Relaxed surfaces of BaGeTeO6 (P-6c2)

Miller indices refer to the conventional cell with roughly a = 5.1 Å, c = 11.5 Å. A slab's termination, or an adsorbate's site, needn't be the most stable one. Unless it was free, the lattice is the bulk crystal's, which may come from another functional.

A (10-12) slab (6 Ba, 6 Ge, 36 O and 6 Te atoms), relaxed in r2SCAN with the first 18 atoms held:
54
Lattice="5.1092 0 0 0 14.6434 0 0 0 25.0645" pbc="T T F"
O 3.134 5.502 11.425
O 4.529 12.824 11.425
O 4.107 2.755 11.456
O 3.557 10.077 11.456
Ge 2.555 3.756 11.931
Ge 0 11.078 11.931
O 1.582 2.148 12.256
O 0.973 9.47 12.256
Ba 0 6.972 12.518
Ba 2.555 14.293 12.518
O 1.002 4.484 12.767
O 1.552 11.806 12.767
Te 0 2.865 13.106
Te 2.555 10.187 13.106
O 4.529 1.099 13.639
O 3.527 3.877 13.567
O 3.134 8.421 13.639
O 4.137 11.199 13.567
O 2.215 0.917 7.964
O 1.497 5.63 8
O 0.339 8.239 7.964
O 1.057 12.951 8
Ba 0.1 2.31 8.744
O 4.156 5.047 8.671
Ge 0.03 6.698 8.657
Ba 2.455 9.631 8.744
O 3.508 12.369 8.671
Ge 2.525 14.02 8.657
O 3.477 7.277 9.476
O 4.186 14.599 9.476
Te 2.541 5.598 9.579
Te 0.014 12.92 9.579
O 1.979 3.795 10.11
O 0.576 11.116 10.11
O 0.97 6.561 10.242
O 1.585 13.883 10.242
O 1.107 7.276 14.903
O 1.448 14.598 14.903
O 0.528 2.811 15.011
O 2.026 10.132 15.011
Ge 5.047 1.057 15.442
Ge 2.616 8.378 15.442
O 3.572 6.745 15.687
O 4.091 14.067 15.687
Ba 2.507 4.284 15.974
Ba 0.048 11.606 15.974
O 3.483 1.698 16.379
O 4.181 9.02 16.379
Te 2.449 0.07 16.481
Te 0.106 7.392 16.481
O 0.935 1.084 17.064
O 1.619 8.406 17.064
O 0.379 5.825 17.366
O 2.175 13.147 17.366

A (0001) slab (4 Ba, 4 Ge, 24 O and 4 Te atoms), relaxed in r2SCAN:
36
Lattice="5.1092 0 0 0 8.8494 0 0 0 27.4669" pbc="T T F"
Ba 0.036 8.828 8.328
O 1.534 2.66 9.699
O 4.498 4.394 9.747
O 1.532 6.239 9.674
O 4.089 7.17 9.745
O 2.047 8.848 9.69
O 4.152 1.682 9.762
Te 2.549 1.51 10.84
Ge 0.02 2.982 10.79
Te 0.003 5.866 10.782
Ge 2.533 7.342 10.832
O 0.967 1.726 11.916
O 3.575 2.731 11.904
O 0.622 4.41 11.896
O 3.527 6.131 11.883
O 0.978 7.144 11.896
O 3.102 8.831 11.893
Ba 5.108 0 13.732
Ba 2.553 4.425 13.735
O 0.972 1.707 15.584
O 3.533 2.719 15.571
O 0.548 4.407 15.574
O 3.522 6.15 15.551
O 1.021 7.156 15.563
O 3.177 8.835 15.57
Ge 5.087 2.917 16.635
Te 5.104 5.935 16.627
Te 2.557 1.441 16.685
Ge 2.575 7.407 16.677
O 1.534 2.745 17.722
O 1.598 6.107 17.705
O 1.943 8.818 17.719
O 4.087 1.815 17.793
O 4.602 4.423 17.777
O 4.089 7.085 17.768
Ba 2.591 4.403 19.139

A (10-13) slab (8 Ba, 8 Ge, 48 O and 8 Te atoms), relaxed in r2SCAN with the first 27 atoms held:
72
Lattice="5.1092 0 0 2.5546 17.6725 0 0 0 28.3166" pbc="T T F"
O 1.002 5.708 12.282
Te 5.109 15.985 12.46
O 6.112 17.638 12.451
O 4.529 14.147 12.63
Ba 2.555 2.453 12.703
O 1.975 8.406 12.8
O 3.527 4.954 12.944
Ge 2.555 6.594 12.947
O 3.527 16.884 13.114
O 6.661 12.882 13.742
Te 5.109 5.487 13.921
O 4.107 7.14 13.912
O 0.58 3.649 14.091
Ba 5.109 9.628 14.164
O 5.689 15.58 14.26
O 4.137 12.128 14.405
Ge 5.109 13.769 14.407
O 1.582 6.386 14.574
O 3.557 2.384 15.203
Te 2.555 12.661 15.381
O 3.557 14.315 15.372
O 1.975 10.824 15.551
Ba 2.555 16.802 15.625
O 4.529 5.082 15.721
O 0.973 1.63 15.866
Ge 5.109 3.271 15.868
O 6.082 13.561 16.035
O 4.068 2.046 7.973
O 1.606 1.448 8.451
O 2.957 4.666 8.461
Ba 5.057 16.808 8.574
Ge 2.625 3.049 8.834
O 3.529 9.227 9.448
Te 5.122 1.763 9.532
O 7.247 17.501 9.536
Ba 5.068 5.937 9.734
O 0.962 3.395 9.776
O 4.752 11.783 9.816
O 5.998 8.519 9.989
O 3.528 2.475 10.343
Ge 5.007 10.14 10.272
O 4.106 16.208 10.796
Te 2.505 8.878 11.016
O 3.084 7.02 11.119
O 6.625 10.516 11.242
Ba 2.703 12.775 11.247
O 0.619 1.173 11.277
O 6.672 15.493 11.374
Ge 2.559 17.099 11.507
O 4.038 9.808 11.804
O 4.083 9.508 16.532
O 1.556 3.829 16.797
O 3.243 0.341 16.936
Te 2.572 2.16 16.884
Ba 2.618 6.14 17.188
O 1.616 8.771 17.2
O 3.145 12.23 17.189
Ge 2.559 10.422 17.32
O 4.109 3.145 17.474
O 3.735 16.54 17.855
Te 5.081 9.249 18.106
O 6.112 10.863 18.35
O 6.219 15.88 18.361
O 1.993 1.596 18.623
Ba 5.139 13.526 18.644
O 4.799 7.541 18.654
Ge 5.23 17.536 18.697
O 3.567 10.127 18.886
Te 2.693 16.307 19.409
O 4.205 0.162 19.778
O 2.845 14.536 19.887
O 4.27 16.975 20.228

A (20-23) slab (12 Ba, 12 Ge, 72 O and 12 Te atoms), relaxed in r2SCAN with the first 45 atoms held:
108
Lattice="5.1092 0 0 2.5546 26.8453 0 0 0 28.7581" pbc="T T F"
Ge 5.109 2.153 12.085
Ba 2.555 5.418 12.246
O 1.975 14.26 12.205
O 4.529 23.404 12.316
Te 5.109 8.682 12.406
O 4.137 0.602 12.619
O 1.582 9.746 12.73
O 3.557 20.685 12.707
O 3.557 2.984 12.819
Ge 5.109 21.74 13.047
O 5.689 7.001 13.166
Ba 2.555 25.005 13.207
O 3.134 16.146 13.278
Te 2.555 1.424 13.367
O 6.082 20.189 13.58
O 0.973 2.488 13.692
O 4.107 13.427 13.669
O 6.661 22.571 13.78
Ge 2.555 14.482 14.008
O 4.529 26.588 14.128
O 4.529 8.888 14.239
Ba 5.109 17.747 14.169
Te 2.555 21.011 14.329
O 1.582 12.93 14.542
O 3.557 6.168 14.63
O 6.112 15.313 14.742
O 4.137 22.075 14.653
Ge 5.109 7.224 14.97
Ba 2.555 10.488 15.13
O 3.134 19.33 15.089
O 3.134 1.629 15.201
Te 5.109 13.753 15.29
O 0.973 5.672 15.503
O 3.527 14.817 15.615
O 6.661 25.755 15.592
O 1.552 8.055 15.703
Ge 5.109 26.811 15.931
Ba 5.109 3.23 16.092
O 4.529 12.072 16.051
O 7.084 21.216 16.162
Te 2.555 6.494 16.252
O 4.137 25.259 16.465
O 4.137 7.558 16.576
O 6.112 18.497 16.553
O 1.002 0.796 16.665
O 3.977 3.233 7.765
O 7.413 25.507 8.37
Ge 2.513 3.905 8.506
O 1.041 4.892 8.58
O 1.506 2.452 8.771
O 6.083 23.045 8.877
Ba 5.297 26.739 9.141
Te 5.071 3.45 9.443
Ge 2.485 24.109 9.368
O 5.474 18.331 9.451
O 3.462 22.516 9.644
O 3.525 4.593 9.804
O 1.513 15.749 9.865
Ba 2.43 19.818 10.143
O 2.199 10.927 10.233
O 4.083 24.826 10.176
O 4.37 1.912 10.25
Ge 5.16 16.908 10.358
Te 5.077 23.207 10.486
O 4.171 15.274 10.621
O 1.022 8.345 10.816
O 6.61 24.362 10.906
Ba 5.321 12.551 11.035
O 3.501 17.602 11.079
O 0.611 3.804 11.192
Ge 2.505 9.534 11.182
O 5.679 21.524 11.218
Te 2.557 15.967 11.433
O 3.501 7.932 11.609
O 1.557 1.173 11.695
O 4.159 10.283 11.949
O 6.1 17.022 11.941
Ge 2.546 19.598 16.904
Ba 5.136 22.962 17.048
O 3.164 4.861 17.062
O 5.654 13.946 17.176
Te 2.543 26.02 17.313
O 1.466 11.118 17.436
O 3.491 18.007 17.395
O 3.495 0.318 17.523
Ge 5.057 12.279 17.844
O 4.083 20.358 17.783
O 7.095 24.334 17.867
Ba 2.47 15.639 17.963
O 1.984 6.737 18.108
Te 5.132 18.786 18.108
O 4.105 10.685 18.29
O 1.043 3.939 18.437
O 6.656 19.85 18.542
O 3.491 13.037 18.68
Ge 2.564 5.075 18.85
Ba 5.15 8.294 18.984
Te 2.463 11.435 18.992
O 5.429 17.294 19.126
O 3.052 26.548 19.058
O 3.513 3.511 19.309
O 6.05 12.501 19.446
Ba 2.461 0.98 19.688
O 4.115 5.865 19.671
Te 5.154 4.266 20.005
O 2.192 9.992 20.069
O 1.546 5.401 20.397
O 0.325 2.926 21.178
